Relaxed surfaces of La2NiRhO6 (P21/c)

Miller indices refer to the conventional cell with roughly a = 5.6 Å, b = 5.7 Å, c = 9.7 Å, beta = 125.1°. A slab's termination, or an adsorbate's site, needn't be the most stable one. Unless it was free, the lattice is the bulk crystal's, which may come from another functional.

A (001) slab (16 La, 8 Ni, 48 O and 8 Rh atoms, net moment 0.2 μB), relaxed in r2SCAN with the first 28 atoms held:
80
Lattice="5.6178 0 0 0 11.1195 0 0 0 29.6711" pbc="T T F"
O 3.996 4.396 13.324
O 3.996 9.956 13.324
O 1.193 3.91 13.387
O 1.193 9.469 13.387
Rh 2.819 2.763 13.687
Ni 0.011 5.556 13.694
Rh 2.819 8.323 13.687
Ni 0.011 11.116 13.694
O 1.648 1.123 14.043
O 4.425 1.637 14.029
O 1.648 6.683 14.043
O 4.425 7.197 14.029
La 3.067 0.029 15.64
O 2.7 3.213 15.628
La 3.067 5.589 15.64
O 2.7 8.773 15.628
La 0.258 2.713 15.651
O 5.509 5.089 15.663
La 0.258 8.273 15.651
O 5.509 10.649 15.663
O 4.457 1.619 17.248
O 4.457 7.179 17.248
O 1.616 1.105 17.262
O 1.616 6.664 17.262
Ni 2.82 2.746 17.598
Rh 0.011 5.538 17.604
Ni 2.82 8.305 17.598
Rh 0.011 11.098 17.604
O 2.688 3.221 7.67
O 5.545 5.257 7.658
O 2.688 8.782 7.669
O 5.545 10.818 7.659
La 0.367 2.913 8.044
La 3.138 5.487 8.047
La 0.367 8.474 8.044
La 3.138 11.048 8.047
O 1.715 1.151 9.4
O 4.535 1.731 9.414
O 1.715 6.711 9.4
O 4.535 7.29 9.413
Rh 0.031 0.048 9.725
Ni 2.857 2.797 9.743
Rh 0.031 5.608 9.725
Ni 2.857 8.356 9.742
O 3.947 4.495 10.042
O 3.947 10.055 10.042
O 1.152 3.914 10.058
O 1.152 9.474 10.058
O 0.121 0.484 11.72
O 2.891 2.358 11.735
O 0.121 6.044 11.719
O 2.89 7.919 11.734
La 5.363 2.841 11.766
La 2.533 5.53 11.791
La 5.363 8.401 11.766
La 2.533 11.09 11.791
O 3.992 4.394 17.836
O 3.997 9.957 17.837
O 1.205 3.914 17.986
O 1.207 9.479 17.988
O 5.504 0.364 19.498
O 2.964 2.315 19.512
O 5.485 5.912 19.497
O 2.98 7.883 19.516
La 2.679 5.445 19.62
La 2.677 10.996 19.613
La 5.508 2.783 19.663
La 5.512 8.334 19.669
O 1.383 4.07 21.146
O 4.121 4.167 21.103
O 1.373 9.639 21.149
O 4.121 9.735 21.103
O 1.357 6.9 21.313
O 1.365 1.344 21.355
Rh 2.772 2.64 21.419
Ni 5.503 5.56 21.424
Rh 2.775 8.207 21.416
Ni 5.515 11.105 21.421
O 4.191 1.466 21.774
O 4.17 7.001 21.795

A (001) slab (16 La, 8 Ni, 48 O and 8 Rh atoms), relaxed in r2SCAN with the first 28 atoms held:
80
Lattice="5.6178 0 0 0 11.1195 0 0 0 29.6711" pbc="T T F"
O 3.996 4.396 13.324
O 3.996 9.956 13.324
O 1.193 3.91 13.387
O 1.193 9.469 13.387
Rh 2.819 2.763 13.687
Ni 0.011 5.556 13.694
Rh 2.819 8.323 13.687
Ni 0.011 11.116 13.694
O 1.648 1.123 14.043
O 4.425 1.637 14.029
O 1.648 6.683 14.043
O 4.425 7.197 14.029
La 3.067 0.029 15.64
O 2.7 3.213 15.628
La 3.067 5.589 15.64
O 2.7 8.773 15.628
La 0.258 2.713 15.651
O 5.509 5.089 15.663
La 0.258 8.273 15.651
O 5.509 10.649 15.663
O 4.457 1.619 17.248
O 4.457 7.179 17.248
O 1.616 1.105 17.262
O 1.616 6.664 17.262
Ni 2.82 2.746 17.598
Rh 0.011 5.538 17.604
Ni 2.82 8.305 17.598
Rh 0.011 11.098 17.604
O 2.686 3.219 7.667
O 5.544 5.255 7.661
O 2.687 8.776 7.668
O 5.544 10.811 7.661
La 0.366 2.909 8.044
La 3.135 5.483 8.046
La 0.366 8.466 8.043
La 3.135 11.04 8.046
O 1.711 1.147 9.395
O 4.533 1.723 9.409
O 1.712 6.707 9.398
O 4.533 7.284 9.411
Rh 0.03 0.043 9.724
Ni 2.856 2.792 9.742
Rh 0.03 5.604 9.725
Ni 2.856 8.351 9.743
O 3.947 4.491 10.04
O 3.947 10.051 10.04
O 1.15 3.91 10.055
O 1.15 9.47 10.055
O 0.123 0.48 11.718
O 2.898 2.348 11.727
O 0.122 6.039 11.719
O 2.898 7.909 11.728
La 5.361 2.837 11.771
La 2.536 5.529 11.792
La 5.361 8.397 11.77
La 2.535 11.089 11.792
O 3.99 4.403 17.83
O 3.991 9.961 17.83
O 1.199 3.915 17.976
O 1.199 9.475 17.976
O 5.483 0.333 19.493
O 2.978 2.328 19.509
O 5.489 5.891 19.494
O 2.975 7.885 19.507
La 5.526 2.756 19.667
La 2.72 5.45 19.658
La 5.525 8.315 19.665
La 2.722 11.012 19.656
O 4.154 4.129 21.123
O 4.155 9.688 21.119
O 1.4 4.062 21.155
O 1.4 9.622 21.154
O 1.343 1.333 21.307
O 1.341 6.896 21.313
Rh 2.778 2.65 21.411
Ni 5.543 5.527 21.43
Rh 2.776 8.21 21.409
Ni 5.546 11.085 21.429
O 4.124 1.364 21.679
O 4.122 6.924 21.677

A (10-2) slab (16 La, 8 Ni, 48 O and 8 Rh atoms), relaxed in r2SCAN:
80
Lattice="5.6178 0 0 0 9.6297 0 0 0 33.6784" pbc="T T F"
Ni 0.107 9.482 8.324
O 5.334 7.74 8.399
O 2.849 2.957 8.682
O 1.851 0.195 8.899
La 2.824 7.566 8.948
La 5.358 3.477 9.135
O 1.271 5.439 9.114
O 4.694 1.061 9.244
O 4.039 5.489 9.354
Rh 2.856 1.624 9.954
Rh 5.554 6.517 10.043
O 1.171 2.532 10.768
O 1.542 7.533 10.831
O 4.326 7.795 11.024
O 3.974 2.866 11.148
La 2.528 4.78 11.21
La 0.248 0.084 11.276
O 0.072 5.142 11.544
O 2.752 0.399 11.563
Ni 5.607 3.277 12.341
Ni 2.82 8.15 12.303
O 5.517 1.445 13.144
O 2.904 6.263 13.067
O 1.648 3.663 13.425
La 3.07 1.72 13.535
La 5.368 6.53 13.485
O 1.18 8.501 13.471
O 4.431 3.96 13.845
O 4.026 8.797 13.823
Rh 0.011 0.084 14.626
Rh 2.811 4.905 14.56
O 1.63 1.025 15.33
O 1.172 5.825 15.293
La 2.561 8.058 15.649
La 0.257 3.27 15.68
O 3.991 6.133 15.673
O 4.466 1.321 15.752
O 2.693 3.567 16.063
O 0.068 8.374 16.085
Ni 0.007 6.505 16.823
Ni 2.816 1.694 16.855
O 5.502 4.632 17.615
O 2.877 9.455 17.593
O 1.657 6.879 17.925
La 5.37 0.142 18.029
O 1.182 2.067 18.005
La 3.066 4.93 17.998
O 4.439 7.175 18.348
O 3.981 2.374 18.385
Rh 0.002 3.294 19.118
Rh 2.82 8.115 19.051
O 1.623 4.24 19.833
O 1.218 9.033 19.855
La 0.261 6.479 20.142
La 2.56 1.669 20.193
O 3.989 9.329 20.207
O 4.458 4.536 20.253
O 2.708 6.755 20.534
O 0.095 1.937 20.611
Ni 2.799 4.923 21.336
Ni 0.012 0.05 21.375
O 2.881 3.058 22.134
O 5.561 7.801 22.114
La 3.058 8.116 22.402
La 5.337 3.42 22.468
O 1.165 5.334 22.529
O 1.518 0.404 22.654
O 4.351 0.667 22.847
O 3.98 5.668 22.91
Rh 2.745 1.683 23.634
Rh 0.048 6.576 23.723
O 1.231 2.711 24.324
O 1.885 7.139 24.434
La 2.549 4.723 24.543
O 4.08 2.76 24.564
La 0.016 0.634 24.73
O 4.66 8.004 24.779
O 0.041 5.243 24.995
O 2.526 0.46 25.278
Ni 2.916 8.347 25.353

A (100) slab (16 La, 8 Ni, 48 O and 8 Rh atoms, net moment 4 μB), relaxed in r2SCAN:
80
Lattice="5.6178 0 0 0 9.5413 0 0 0 33.8455" pbc="T T F"
Ni 2.97 4.467 8.371
O 4.723 4.109 8.502
O 3.992 8.435 8.733
O 1.769 3.231 8.895
La 3.093 1.205 8.995
La 5.519 6.531 9.131
O 2.445 6.018 9.227
O 1.21 8.456 9.17
O 5.429 1.362 9.28
Rh 0.021 3.141 9.97
Rh 2.772 7.833 10.094
O 0.157 4.974 10.891
O 2.811 0.145 10.957
O 3.939 2.773 11.098
O 4.488 7.426 11.195
La 0.217 9.526 11.241
La 2.525 4.687 11.38
O 1.079 2.438 11.558
O 1.662 7.236 11.669
Ni 2.789 1.576 12.363
Ni 0.017 6.321 12.414
O 4.444 0.665 13.11
O 3.988 5.381 13.137
La 5.326 3.172 13.411
O 1.606 0.372 13.52
La 3.081 7.983 13.454
O 1.168 5.119 13.575
O 2.834 2.938 13.837
O 5.498 7.703 13.892
Rh 0.006 0.01 14.644
Rh 2.812 4.742 14.681
O 0.043 1.839 15.404
O 2.685 6.598 15.394
O 3.993 9.135 15.749
La 2.551 1.554 15.84
O 4.418 4.363 15.786
La 0.249 6.31 15.812
O 1.651 4.076 16.228
O 1.185 8.909 16.189
Ni 0.004 3.145 16.932
Ni 2.813 7.927 16.914
O 4.46 6.996 17.618
O 3.993 2.163 17.656
La 3.058 4.762 18.034
La 5.36 9.518 18.006
O 1.184 1.937 18.097
O 1.609 6.709 18.06
O 2.852 9.233 18.441
O 5.494 4.474 18.452
Rh 2.815 1.521 19.201
Rh 0.003 6.331 19.165
O 2.689 3.37 19.954
O 0.025 8.134 20.009
O 4.415 1.159 20.326
O 3.977 5.953 20.271
La 0.272 3.09 20.391
La 2.517 7.9 20.435
O 1.635 0.866 20.735
O 1.179 5.691 20.708
Ni 2.826 4.751 21.431
Ni 5.598 9.497 21.482
O 4.471 3.836 22.176
O 3.888 8.634 22.288
La 5.334 6.385 22.466
La 3.026 1.546 22.605
O 1.679 3.646 22.65
O 1.13 8.299 22.748
O 0.002 1.386 22.889
O 2.966 6.098 22.955
Rh 5.581 3.239 23.752
Rh 2.83 7.931 23.875
O 2.62 0.169 24.565
O 5.254 5.054 24.618
O 4.019 2.616 24.676
La 2.711 4.541 24.715
La 0.284 0.326 24.85
O 4.578 7.841 24.95
O 1.183 2.637 25.112
O 1.915 6.963 25.344
Ni 0.161 6.605 25.474

A (10-3) slab (32 La, 16 Ni, 96 O and 16 Rh atoms), relaxed in r2SCAN:
160
Lattice="5.6178 0 0 0 27.2992 0 0 0 29.9477" pbc="T T F"
Ni 2.719 9.245 8.449
Ni 2.719 22.895 8.449
O 1.044 9.765 8.669
O 1.044 23.414 8.669
O 2.973 7.521 8.957
O 4.177 10.076 9.002
O 2.973 21.171 8.957
O 4.177 23.726 9.002
La 5.434 7.761 9.524
Rh 0.027 11.272 9.541
La 5.434 21.41 9.524
Rh 0.027 24.922 9.541
La 0.385 0.998 9.628
La 0.385 14.647 9.628
O 2.617 1.621 9.66
O 2.617 15.271 9.66
O 1.608 12.443 9.77
O 1.608 26.092 9.77
O 4.602 12.869 10.265
O 4.602 26.518 10.265
O 1.547 5.536 10.375
O 1.547 19.186 10.375
O 4.351 5.781 10.558
O 4.351 19.431 10.558
O 5.466 3.005 10.732
O 5.466 16.654 10.732
Ni 2.866 0.036 10.925
La 3.048 3.539 10.915
Rh 2.795 6.88 10.9
Ni 2.866 13.686 10.925
La 3.048 17.189 10.915
Rh 2.795 20.529 10.9
La 2.625 10.371 11.123
La 2.625 24.02 11.123
O 1.257 8.159 11.303
O 1.257 21.809 11.303
O 0.095 10.703 11.381
O 0.095 24.352 11.381
O 4.064 8.406 11.489
O 4.064 22.056 11.489
O 1.159 0.739 11.932
O 1.159 14.389 11.932
O 3.974 1.197 12.202
O 3.974 14.847 12.202
La 0.232 5.586 12.501
O 2.864 12.267 12.456
La 0.232 19.236 12.501
O 2.864 25.917 12.456
Rh 5.594 2.288 12.56
Ni 0.013 9.13 12.58
Rh 5.594 15.937 12.56
Ni 0.013 22.78 12.58
La 5.337 12.657 12.744
La 5.337 26.306 12.744
O 2.67 6.128 12.788
O 2.67 19.777 12.788
O 1.617 3.404 12.876
O 1.617 17.054 12.876
O 4.418 3.823 13.175
O 4.418 17.472 13.175
O 1.66 9.87 13.529
O 1.66 23.519 13.529
O 4.403 10.272 13.815
O 4.403 23.921 13.815
O 5.502 7.596 13.852
O 5.502 21.246 13.852
La 2.537 1.124 14.148
Ni 2.801 4.562 14.1
La 2.537 14.773 14.148
Ni 2.801 18.211 14.1
La 3.043 7.996 14.167
La 3.043 21.645 14.167
Rh 2.807 11.407 14.256
Rh 2.807 25.057 14.256
O 0.06 1.524 14.424
O 0.06 15.173 14.424
O 1.191 12.52 14.669
O 1.191 26.169 14.669
O 3.958 12.967 14.904
O 3.958 26.616 14.904
O 1.15 5.29 15.043
O 1.15 18.94 15.043
O 4 5.737 15.279
O 4 19.386 15.279
O 2.869 3.083 15.524
O 2.869 16.733 15.524
Rh 5.616 6.849 15.692
Rh 5.616 20.499 15.692
Ni 5.61 0.045 15.848
La 5.346 3.483 15.799
La 0.235 10.261 15.781
Ni 5.61 13.695 15.848
La 5.346 17.133 15.799
La 0.235 23.91 15.781
O 1.594 7.985 16.132
O 2.693 10.66 16.096
O 1.594 21.634 16.132
O 2.693 24.31 16.096
O 4.469 8.387 16.419
O 4.469 22.036 16.419
O 1.609 0.784 16.773
O 1.609 14.434 16.773
O 4.426 1.203 17.071
O 4.426 14.852 17.071
La 2.529 5.6 17.204
O 5.479 12.129 17.159
La 2.529 19.249 17.204
O 5.479 25.778 17.159
Rh 2.785 2.319 17.388
Ni 2.822 9.126 17.368
La 3.041 12.671 17.447
Rh 2.785 15.969 17.388
Ni 2.822 22.776 17.368
La 3.041 26.32 17.447
O 0.055 5.989 17.492
O 0.055 19.639 17.492
O 1.165 3.41 17.745
O 1.165 17.059 17.745
O 3.968 3.868 18.015
O 3.968 17.517 18.015
O 1.255 9.85 18.459
O 1.255 23.5 18.459
O 2.904 7.554 18.566
O 4.065 10.098 18.645
O 2.904 21.203 18.566
O 4.065 23.747 18.645
La 5.434 7.886 18.825
La 5.434 21.535 18.825
La 0.239 1.068 19.032
Ni 0.058 4.571 19.023
Rh 5.604 11.377 19.048
La 0.239 14.717 19.032
Ni 0.058 18.22 19.023
Rh 5.604 25.027 19.048
O 2.657 1.602 19.216
O 2.657 15.252 19.216
O 1.542 12.475 19.39
O 1.542 26.125 19.39
O 4.355 12.72 19.573
O 4.356 26.37 19.573
O 1.793 5.388 19.682
O 1.793 19.037 19.682
O 4.417 5.814 20.178
O 4.417 19.463 20.178
O 5.426 2.986 20.287
La 3.194 3.609 20.319
O 5.426 16.635 20.287
La 3.194 17.259 20.319
Rh 2.836 6.985 20.407
La 2.626 10.496 20.424
Rh 2.836 20.634 20.407
La 2.626 24.145 20.424
O 1.368 8.181 20.946
O 1.368 21.83 20.946
O 0.164 10.735 20.99
O 0.164 24.385 20.99
O 3.853 8.492 21.279
O 3.853 22.141 21.279
Ni 5.528 9.011 21.499
Ni 5.528 22.661 21.499

A (11-1) slab (24 La, 12 Ni, 72 O and 12 Rh atoms), relaxed in r2SCAN with the first 40 atoms held:
120
Lattice="11.0723 0 0 -0.1352 11.1478 0 0 0 26.1022" pbc="T T F"
La 5.535 2.723 11.772
La -0.069 8.297 11.772
La 2.776 5.418 11.868
La 8.245 10.991 11.868
O 4.997 0.005 11.966
O 3.114 2.783 12.034
O 8.188 3.304 11.98
O 5.358 5.105 12.002
O 10.466 5.579 11.966
O 8.583 8.357 12.034
O 2.584 8.878 11.98
O 10.826 10.679 12.002
La 10.815 2.958 12.143
La 5.211 8.531 12.143
La 2.584 0.115 12.212
La 8.053 5.689 12.212
O 9.337 1.22 13.636
O 1.114 1.597 13.574
O 3.733 6.794 13.636
O 6.583 7.17 13.574
O 6.565 1.665 13.692
O 1.495 4.467 13.66
O 0.961 7.239 13.692
O 6.963 10.041 13.66
Ni 5.436 0.023 13.982
Ni 10.968 0.026 13.977
Rh 2.645 2.808 13.991
Rh 8.155 2.815 13.967
Ni 5.364 5.6 13.977
Ni 10.904 5.596 13.982
Rh 2.552 8.389 13.967
Rh 8.113 8.382 13.991
O 9.807 3.907 14.216
O 4.204 9.481 14.216
O 3.801 1.153 14.331
O 4.193 3.998 14.324
O 7.024 4.419 14.298
O 9.269 6.727 14.331
O 9.662 9.572 14.324
O 1.42 9.993 14.298
O 8.064 2.349 7.824
O 2.461 7.923 7.824
O 5.863 0.092 7.878
O 11.034 0.377 7.924
O 2.247 2.702 7.912
O 0.259 5.666 7.878
O 5.43 5.951 7.924
O 7.715 8.276 7.912
La 5.717 2.561 8.068
La 0.113 8.135 8.068
La 8.256 0.044 8.199
La 2.652 5.618 8.199
La 2.467 0.302 8.316
La 7.936 5.876 8.316
La 10.94 2.866 8.394
La 5.336 8.44 8.394
O 9.316 4.415 9.486
O 3.712 9.989 9.486
O 4.329 1.686 9.646
O 9.797 7.26 9.646
O 6.534 3.911 9.674
O 0.93 9.485 9.674
O 3.73 4.465 9.807
O 9.198 10.039 9.807
Rh 5.455 0.004 9.945
Rh 10.924 5.578 9.945
Rh 11.003 0.009 9.987
Ni 2.668 2.805 9.988
Ni 8.216 2.824 9.971
Rh 5.399 5.582 9.987
Ni 2.612 8.398 9.971
Ni 8.136 8.379 9.988
O 7.122 1.146 10.227
O 9.888 1.702 10.237
O 1.518 6.72 10.227
O 4.284 7.276 10.237
O 1.608 1.125 10.25
O 0.99 3.908 10.262
O 7.077 6.699 10.25
O 6.458 9.482 10.262
La 2.687 5.503 15.761
La 8.156 11.077 15.761
O 5.838 0.018 15.938
O 10.895 0.482 15.89
O 8.09 2.328 15.94
O 2.155 2.878 15.867
O 0.234 5.592 15.938
O 5.291 6.055 15.89
O 2.487 7.902 15.94
O 7.623 8.452 15.867
La 5.474 2.702 15.95
La 10.942 8.276 15.95
La 2.606 0.128 16.188
La 10.852 2.888 16.248
La 8.074 5.702 16.188
La 5.248 8.461 16.248
O 3.919 4.248 17.374
O 9.388 9.822 17.374
O 4.132 1.496 17.515
O 9.601 7.07 17.515
O 6.616 4.19 17.584
O 9.459 4.29 17.581
O 1.013 9.764 17.584
O 3.855 9.864 17.581
Rh 10.895 0.061 17.777
Ni 8.104 2.811 17.85
Ni 2.628 2.853 17.799
Rh 5.291 5.635 17.777
Ni 2.5 8.384 17.85
Ni 8.097 8.426 17.799
Rh 5.545 0.054 17.87
O 1.34 1.321 17.888
Rh -0.059 5.628 17.87
O 6.809 6.895 17.888
O 6.798 1.392 18.147
O 9.639 1.403 18.113
O 1.043 4.094 18.09
O 1.195 6.966 18.147
O 4.035 6.977 18.113
O 6.512 9.668 18.09

A (11-2) slab (24 La, 12 Ni, 72 O and 12 Rh atoms), relaxed in r2SCAN with the first 48 atoms held:
120
Lattice="9.6297 0 0 -3.1218 14.4059 0 0 0 26.1372" pbc="T T F"
O 4.434 0.2 11.336
O 0.381 3.843 11.285
O 7.688 7.403 11.336
O 3.635 11.046 11.285
Ni 4.813 2.197 11.456
Rh 6.438 5.79 11.466
Ni -1.563 9.4 11.456
Rh 0.062 12.993 11.466
O 9.256 0.588 11.59
O 5.189 4.174 11.609
O 2.88 7.791 11.59
O -1.187 11.377 11.609
O 6.675 1.749 12.08
O 0.299 8.952 12.08
La 1.561 1.664 12.515
La 3.253 5.311 12.459
La 4.815 8.867 12.515
La 6.507 12.514 12.459
O 7.77 4.904 12.636
O 1.394 12.107 12.636
O 0.717 6.262 12.767
O 3.971 13.465 12.767
O 5.501 6.595 13.027
O -0.875 13.798 13.027
Rh 8.007 0.799 13.198
Ni 0.002 4.392 13.209
Rh 1.631 8.002 13.198
Ni 3.256 11.595 13.209
O 4.098 2.171 13.377
O 7.352 9.374 13.377
O 8.943 2.497 13.646
O 2.568 9.7 13.646
O 1.873 3.814 13.737
O 5.127 11.017 13.737
La -1.54 7.111 13.892
La 1.714 14.314 13.892
La 6.355 3.453 13.962
La -0.021 10.656 13.962
O 2.942 6.97 14.293
O 6.196 14.173 14.293
O 6.757 1.021 14.801
O 0.381 8.224 14.801
O 4.434 4.582 14.852
O -1.942 11.785 14.852
Rh 3.184 2.968 14.982
Ni 4.813 6.579 14.972
Rh 6.438 10.171 14.982
Ni -1.563 13.782 14.972
O 7.117 3.331 7.713
O 0.741 10.534 7.713
Rh 6.479 1.473 8.018
Rh 0.104 8.676 8.018
Ni 8.171 4.897 8.105
Ni 1.795 12.1 8.105
O 2.977 3.178 8.22
O -1.162 6.928 8.179
O 6.231 10.38 8.22
O 2.092 14.131 8.179
O 0.275 4.472 8.635
O 3.529 11.675 8.635
La 3.301 0.938 9.041
La 6.555 8.141 9.041
La 4.797 4.376 9.144
La -1.579 11.579 9.144
O 7.796 0.577 9.18
O 1.42 7.78 9.18
O 0.807 1.79 9.28
O 4.061 8.993 9.28
O 5.456 2.16 9.541
O -0.92 9.363 9.541
Rh 1.628 3.586 9.606
Rh 4.882 10.789 9.606
Ni -0.006 0.095 9.745
Ni 3.247 7.298 9.745
O 7.299 4.939 9.838
O 0.923 12.142 9.838
O 2.628 5.331 10.055
O 5.073 6.603 10.071
O 5.882 12.534 10.055
O -1.303 13.806 10.071
La 8.122 2.726 10.404
La 0.021 6.292 10.435
La 1.747 9.929 10.404
La 3.274 13.495 10.436
O 2.949 2.659 10.819
O 6.203 9.862 10.819
O -0.371 5.017 15.142
O 2.883 12.22 15.142
O 1.935 1.364 15.187
O 5.189 8.567 15.187
O 6.679 6.106 15.579
O 0.304 13.308 15.579
La -0.099 2.447 16.036
La 3.155 9.65 16.036
O 4.569 2.128 16.223
La 1.631 6.084 16.176
O -1.806 9.331 16.223
La 4.885 13.287 16.176
O 7.058 3.461 16.318
O 0.683 10.664 16.318
Ni 6.44 1.493 16.641
O 2.385 3.708 16.642
Ni 0.064 8.695 16.642
O 5.639 10.91 16.642
Rh 8.063 5.192 16.807
Rh 1.688 12.395 16.807
O 4.22 6.561 16.903
O -2.156 13.764 16.903
O 8.183 0.955 17.145
O -0.89 7.032 17.109
O 1.808 8.158 17.145
O 2.364 14.235 17.109
La 4.908 4.416 17.216
La -1.468 11.619 17.216
La 3.106 0.543 17.289
La 6.36 7.746 17.289
O -0.278 4.311 17.71
O 2.977 11.514 17.71
O 6.71 5.592 18.194
O 0.334 12.794 18.194

A (11-2) slab (24 La, 12 Ni, 72 O and 12 Rh atoms), relaxed in r2SCAN with the first 48 atoms held:
120
Lattice="9.6297 0 0 -3.1218 14.4059 0 0 0 26.1372" pbc="T T F"
O 4.434 0.2 11.336
O 0.381 3.843 11.285
O 7.688 7.403 11.336
O 3.635 11.046 11.285
Ni 4.813 2.197 11.456
Rh 6.438 5.79 11.466
Ni -1.563 9.4 11.456
Rh 0.062 12.993 11.466
O 9.256 0.588 11.59
O 5.189 4.174 11.609
O 2.88 7.791 11.59
O -1.187 11.377 11.609
O 6.675 1.749 12.08
O 0.299 8.952 12.08
La 1.561 1.664 12.515
La 3.253 5.311 12.459
La 4.815 8.867 12.515
La 6.507 12.514 12.459
O 7.77 4.904 12.636
O 1.394 12.107 12.636
O 0.717 6.262 12.767
O 3.971 13.465 12.767
O 5.501 6.595 13.027
O -0.875 13.798 13.027
Rh 8.007 0.799 13.198
Ni 0.002 4.392 13.209
Rh 1.631 8.002 13.198
Ni 3.256 11.595 13.209
O 4.098 2.171 13.377
O 7.352 9.374 13.377
O 8.943 2.497 13.646
O 2.568 9.7 13.646
O 1.873 3.814 13.737
O 5.127 11.017 13.737
La -1.54 7.111 13.892
La 1.714 14.314 13.892
La 6.355 3.453 13.962
La -0.021 10.656 13.962
O 2.942 6.97 14.293
O 6.196 14.173 14.293
O 6.757 1.021 14.801
O 0.381 8.224 14.801
O 4.434 4.582 14.852
O -1.942 11.785 14.852
Rh 3.184 2.968 14.982
Ni 4.813 6.579 14.972
Rh 6.438 10.171 14.982
Ni -1.563 13.782 14.972
O 7.097 3.341 7.714
O 0.721 10.544 7.715
Rh 6.465 1.478 8.016
Rh 0.089 8.681 8.016
Ni 8.148 4.905 8.099
Ni 1.772 12.108 8.099
O 2.962 3.188 8.217
O -1.179 6.939 8.17
O 6.216 10.391 8.217
O 2.075 14.141 8.17
O 0.254 4.504 8.667
O 3.508 11.707 8.667
La 3.287 0.946 9.035
La 6.541 8.149 9.035
La 4.787 4.38 9.144
La -1.589 11.583 9.144
O 7.79 0.581 9.17
O 1.414 7.784 9.17
O 0.773 1.795 9.263
O 4.027 8.998 9.263
O 5.44 2.162 9.537
O -0.936 9.365 9.537
Rh 1.624 3.588 9.604
Rh 4.878 10.791 9.604
Ni -0.012 0.096 9.743
Ni 3.242 7.299 9.743
O 7.288 4.947 9.843
O 0.912 12.15 9.843
O 2.636 5.34 10.053
O 5.076 6.609 10.083
O 5.89 12.543 10.053
O -1.3 13.812 10.083
La 8.13 2.727 10.389
La 0.027 6.297 10.429
La 1.754 9.93 10.389
La 3.281 13.5 10.429
O 2.944 2.648 10.814
O 6.198 9.851 10.814
O -0.415 5.011 15.107
O 2.839 12.214 15.107
O 1.947 1.381 15.199
O 5.201 8.584 15.199
O 6.672 6.156 15.578
O 0.297 13.359 15.578
La -0.071 2.506 16.038
La 3.183 9.709 16.038
La 1.567 6.049 16.199
La 4.821 13.252 16.199
O 4.605 2.141 16.336
O 7.028 3.419 16.327
O -1.77 9.344 16.336
O 0.652 10.621 16.328
Ni 6.407 1.525 16.623
Ni 0.031 8.728 16.623
O 2.393 3.747 16.661
O 5.647 10.949 16.661
Rh 8.052 5.201 16.791
Rh 1.676 12.404 16.79
O 4.185 6.605 16.907
O -2.19 13.808 16.907
O 8.074 1.017 17.114
O 1.699 8.22 17.114
La 4.867 4.447 17.226
O -0.786 7.059 17.175
La -1.509 11.65 17.226
O 2.468 14.262 17.175
La 3.119 0.544 17.307
La 6.373 7.747 17.307
O -0.174 4.366 17.643
O 3.08 11.569 17.643
O 6.708 5.595 18.186
O 0.333 12.798 18.186

A (110) slab (24 La, 12 Ni, 72 O and 12 Rh atoms), relaxed in r2SCAN with the first 46 atoms held:
120
Lattice="9.5413 0 0 3.1507 14.4583 0 0 0 26.7522" pbc="T T F"
O 4.366 1.567 11.356
O 6.706 5.193 11.371
O 10.712 8.796 11.356
O 3.511 12.422 11.371
O 1.814 0.374 11.861
O 8.16 7.603 11.861
La 4.76 4.033 12.244
La 11.106 11.262 12.244
La 6.312 0.472 12.31
La 3.116 7.701 12.31
O 9.258 4.451 12.432
O 6.063 11.68 12.432
O 2.18 3.087 12.552
O 8.526 10.316 12.552
O 6.99 2.715 12.826
O 3.795 9.944 12.826
Ni 3.149 1.355 13.007
Rh 1.538 4.974 13.012
Ni 9.495 8.584 13.007
Rh 7.884 12.203 13.012
O 5.697 7.202 13.171
O 12.043 14.431 13.171
O 3.385 5.537 13.518
O 10.428 6.858 13.477
O 9.731 12.767 13.518
O 7.233 14.087 13.477
La 9.533 2.23 13.674
La 6.338 9.459 13.674
La 7.885 5.927 13.776
La 4.69 13.157 13.776
O 4.492 2.401 14.109
O 10.838 9.63 14.109
O 5.925 4.742 14.604
O 2.73 11.971 14.604
O 1.951 1.173 14.661
O 8.297 8.403 14.661
Rh 6.339 2.779 14.765
Ni 4.728 6.397 14.77
Rh 3.143 10.008 14.765
Ni 11.074 13.627 14.77
O 6.706 0.828 14.906
O 1.171 4.43 14.891
O 3.511 8.057 14.906
O 7.517 11.659 14.891
O 8.16 3.237 15.397
O 4.965 10.467 15.397
O 4.502 6.126 8.023
O 10.848 13.355 8.023
La 7.968 0.999 8.836
La 4.773 8.228 8.836
O 5.434 0.279 9.002
O 2.868 1.56 9.035
La 6.244 4.936 8.961
O 2.238 7.508 9.002
O 9.214 8.789 9.035
La 3.048 12.166 8.961
O 6.94 7.137 9.287
O 3.745 14.367 9.287
Rh 4.659 2.003 9.467
O 8.888 4.358 9.469
Ni 3.214 5.784 9.485
Rh 11.005 9.232 9.467
O 5.693 11.587 9.469
Ni 9.56 13.013 9.485
O 6.569 2.67 9.823
O 3.374 9.899 9.823
O 4.061 3.942 9.884
O 10.407 11.172 9.884
La 9.399 6.58 10.15
La 6.204 13.809 10.15
La 1.499 3.083 10.293
La 7.845 10.313 10.293
O 4.441 6.723 10.671
O 10.787 13.952 10.671
O 9.117 1.923 11.022
O 1.885 5.475 10.987
O 5.922 9.153 11.022
O 8.231 12.705 10.987
Ni 7.949 3.569 11.16
Rh 6.316 7.166 11.243
Ni 4.754 10.798 11.16
Rh 12.662 14.396 11.243
La 11.036 6.894 15.816
La 7.841 14.123 15.816
La 3.063 3.373 15.873
La 9.409 10.602 15.872
O 9.259 0.014 16.031
O 6.064 7.243 16.031
O 8.576 6.026 16.135
O 5.381 13.256 16.135
O 3.755 5.645 16.295
O 10.101 12.874 16.295
Rh 1.506 0.68 16.509
Rh 7.852 7.91 16.509
O 5.745 2.78 16.681
Ni 9.427 4.19 16.671
O 2.549 10.01 16.681
Ni 6.232 11.419 16.671
O 3.337 1.226 16.997
O 0.847 2.405 16.985
O 9.683 8.455 16.997
O 7.193 9.634 16.985
La 6.35 4.985 17.311
La 3.155 12.214 17.311
La 7.859 1.549 17.389
La 4.663 8.778 17.389
O 1.537 5.126 17.641
O 7.883 12.355 17.641
O 5.8 0.438 17.998
O 2.604 7.667 17.999
Ni 4.644 2.045 18.085
O 8.081 3.756 18.068
Ni 10.99 9.274 18.085
O 4.886 10.985 18.068
Rh 3.257 5.714 18.174
Rh 9.603 12.943 18.174
O 4.083 3.888 18.285
O 10.429 11.118 18.285
O 4.889 6.486 18.676
O 11.235 13.715 18.676
